Relaxed structures from a DFT study of an adlayer of PF3 on Mo/Si-terminated tetragonal MoSi2(110)

They can include metastable forms and reference structures, such as a clean host or a free molecule. Learned potentials proposed many of the starting structures, and made any amorphous part.

A slab (F21Mo28P7Si56), relaxed in rev-vdW-DF2 with the first 42 atoms held:
112
Lattice="12.0174 0 0 -6.0044 10.4182 0 0 0 25" pbc="T T F"
Si 10.746 0.245 6
Mo 8.155 0.744 6
Si 5.564 1.243 6
Si 3.021 1.733 6
Mo 0.43 2.232 6
Si 9.857 2.732 6
Si 7.314 3.222 6
Mo 4.723 3.721 6
Si 2.132 4.22 6
Si -0.411 4.71 6
Mo -3.002 5.209 6
Si 6.424 5.708 6
Si 3.881 6.198 6
Mo 1.29 6.697 6
Si -1.301 7.197 6
Si -3.844 7.686 6
Mo 5.583 8.186 6
Si 2.992 8.685 6
Si 0.449 9.175 6
Mo -2.142 9.674 6
Si -4.733 10.173 6
Mo 0 0 8.274
Si 9.426 0.499 8.274
Si 6.884 0.989 8.274
Mo 4.293 1.488 8.274
Si 1.702 1.988 8.274
Si -0.841 2.477 8.274
Mo 8.585 2.977 8.274
Si 5.994 3.476 8.274
Si 3.451 3.966 8.274
Mo 0.86 4.465 8.274
Si -1.731 4.964 8.274
Si 7.744 5.454 8.274
Mo 5.153 5.953 8.274
Si 2.562 6.452 8.274
Si 0.019 6.942 8.274
Mo -2.572 7.441 8.274
Si 6.854 7.941 8.274
Si 4.312 8.431 8.274
Mo 1.721 8.93 8.274
Si -0.871 9.429 8.274
Si -3.413 9.919 8.274
Mo 8.155 0.746 10.544
Mo 0.43 2.234 10.544
Mo 4.723 3.722 10.544
Mo -3.002 5.21 10.544
Mo 1.29 6.699 10.544
Mo 5.583 8.187 10.544
Mo -2.142 9.675 10.544
Si 10.735 0.248 10.555
Si 5.575 1.242 10.556
Si 3.01 1.737 10.555
Si 9.868 2.73 10.556
Si 7.303 3.225 10.555
Si 2.143 4.219 10.556
Si -0.422 4.713 10.555
Si 6.435 5.707 10.556
Si 3.87 6.202 10.555
Si -1.29 7.195 10.556
Si -3.855 7.69 10.555
Si 3.003 8.684 10.556
Si 0.438 9.178 10.555
Si -4.722 10.172 10.556
Si 9.415 0.494 12.832
Si 6.891 0.979 12.833
Mo 4.291 1.486 12.773
Si 1.69 1.983 12.832
Si -0.834 2.467 12.833
Mo 8.584 2.974 12.773
Si 5.983 3.471 12.832
Si 3.459 3.956 12.833
Mo 0.859 4.462 12.773
Si -1.742 4.959 12.832
Si 7.751 5.444 12.833
Mo 5.151 5.95 12.773
Si 2.551 6.448 12.832
Si 0.026 6.932 12.833
Mo -2.574 7.439 12.773
Si 6.843 7.936 12.832
Si 4.319 8.421 12.833
Mo 1.719 8.927 12.773
Si -0.882 9.424 12.832
Si -3.406 9.909 12.833
Mo 6.012 10.415 12.773
P 4.279 1.408 15.125
P 8.571 2.895 15.125
P 0.847 4.384 15.125
P 5.139 5.872 15.125
P -2.586 7.36 15.125
P 1.707 8.849 15.126
P 5.999 10.338 15.126
F 5.305 0.477 15.885
F 2.984 0.923 15.889
F 9.597 1.965 15.885
F 7.276 2.41 15.889
F 1.873 3.454 15.885
F -0.448 3.899 15.889
F 6.165 4.942 15.885
F 3.844 5.387 15.889
F -1.56 6.43 15.885
F -3.881 6.875 15.889
F 2.733 7.918 15.885
F 0.412 8.364 15.889
F -4.992 9.406 15.884
F 4.704 9.853 15.889
F 0.238 1.217 15.985
F 4.531 2.705 15.985
F 8.823 4.192 15.984
F 1.098 5.681 15.985
F 5.39 7.169 15.985
F -2.334 8.658 15.985
F 1.958 10.146 15.985

A slab (F21Mo28P7Si56), relaxed in rev-vdW-DF2 with the first 42 atoms held:
112
Lattice="12.0174 0 0 -6.0044 10.4182 0 0 0 25" pbc="T T F"
Si 10.746 0.245 6
Mo 8.155 0.744 6
Si 5.564 1.243 6
Si 3.021 1.733 6
Mo 0.43 2.232 6
Si 9.857 2.732 6
Si 7.314 3.222 6
Mo 4.723 3.721 6
Si 2.132 4.22 6
Si -0.411 4.71 6
Mo -3.002 5.209 6
Si 6.424 5.708 6
Si 3.881 6.198 6
Mo 1.29 6.697 6
Si -1.301 7.197 6
Si -3.844 7.686 6
Mo 5.583 8.186 6
Si 2.992 8.685 6
Si 0.449 9.175 6
Mo -2.142 9.674 6
Si -4.733 10.173 6
Mo 0 0 8.274
Si 9.426 0.499 8.274
Si 6.884 0.989 8.274
Mo 4.293 1.488 8.274
Si 1.702 1.988 8.274
Si -0.841 2.477 8.274
Mo 8.585 2.977 8.274
Si 5.994 3.476 8.274
Si 3.451 3.966 8.274
Mo 0.86 4.465 8.274
Si -1.731 4.964 8.274
Si 7.744 5.454 8.274
Mo 5.153 5.953 8.274
Si 2.562 6.452 8.274
Si 0.019 6.942 8.274
Mo -2.572 7.441 8.274
Si 6.854 7.941 8.274
Si 4.312 8.431 8.274
Mo 1.721 8.93 8.274
Si -0.871 9.429 8.274
Si -3.413 9.919 8.274
Mo 8.152 0.749 10.549
Mo 0.433 2.228 10.549
Mo 4.723 3.735 10.522
Mo -3.003 5.21 10.546
Mo 1.29 6.698 10.544
Mo 5.583 8.185 10.546
Mo -2.142 9.66 10.522
Si 10.733 0.246 10.556
Si 5.561 1.246 10.557
Si 3.023 1.731 10.559
Si 9.869 2.731 10.556
Si 7.298 3.229 10.562
Si 2.143 4.219 10.555
Si -0.421 4.711 10.557
Si 6.433 5.707 10.554
Si 3.868 6.204 10.563
Si -1.287 7.191 10.562
Si -3.853 7.687 10.554
Si 3.001 8.684 10.556
Si 0.437 9.176 10.556
Si -4.719 10.166 10.562
Mo 4.292 1.488 12.709
Si 9.422 0.514 12.84
Si 6.874 1.012 12.813
Si 1.709 1.966 12.818
Si -0.836 2.462 12.841
Mo 8.578 2.984 12.775
Si 5.946 3.479 12.821
Si 3.452 3.934 12.811
Mo 0.862 4.449 12.775
Si -1.736 4.965 12.838
Si 7.752 5.464 12.842
Mo 5.137 5.961 12.773
Si 2.537 6.46 12.849
Si 0.043 6.934 12.848
Mo -2.558 7.433 12.774
Si 6.843 7.929 12.843
Si 4.317 8.429 12.837
Mo 1.718 8.947 12.776
Si -0.874 9.46 12.814
Si -3.366 9.916 12.817
Mo -5.998 10.41 12.775
P 8.371 3.063 15.114
P 0.878 4.203 15.114
P 4.934 5.816 15.117
P -2.377 7.559 15.116
P 1.7 9.199 15.108
P -5.771 10.31 15.113
F 6.909 2.93 15.733
F -4.294 10.377 15.705
F 4.257 1.53 15.824
F 1.732 3.031 15.762
F 4.265 4.527 15.758
F -1.753 8.863 15.787
F 0.859 10.394 15.752
F -0.465 3.894 15.893
F 8.778 4.352 15.935
F -1.465 6.529 15.899
F 4.048 6.869 15.9
F 5.802 9.032 15.932
F 3.039 9.496 15.901
F -0.406 0.971 16.068
F 9.068 2.003 16.053
F 1.398 5.354 16.059
F 6.197 5.863 16.061
F -3.643 7.466 16.053
F 1.15 8.069 16.062
P 4.452 1.206 17.397
F 2.939 1.403 17.839
F 4.979 2.638 17.839
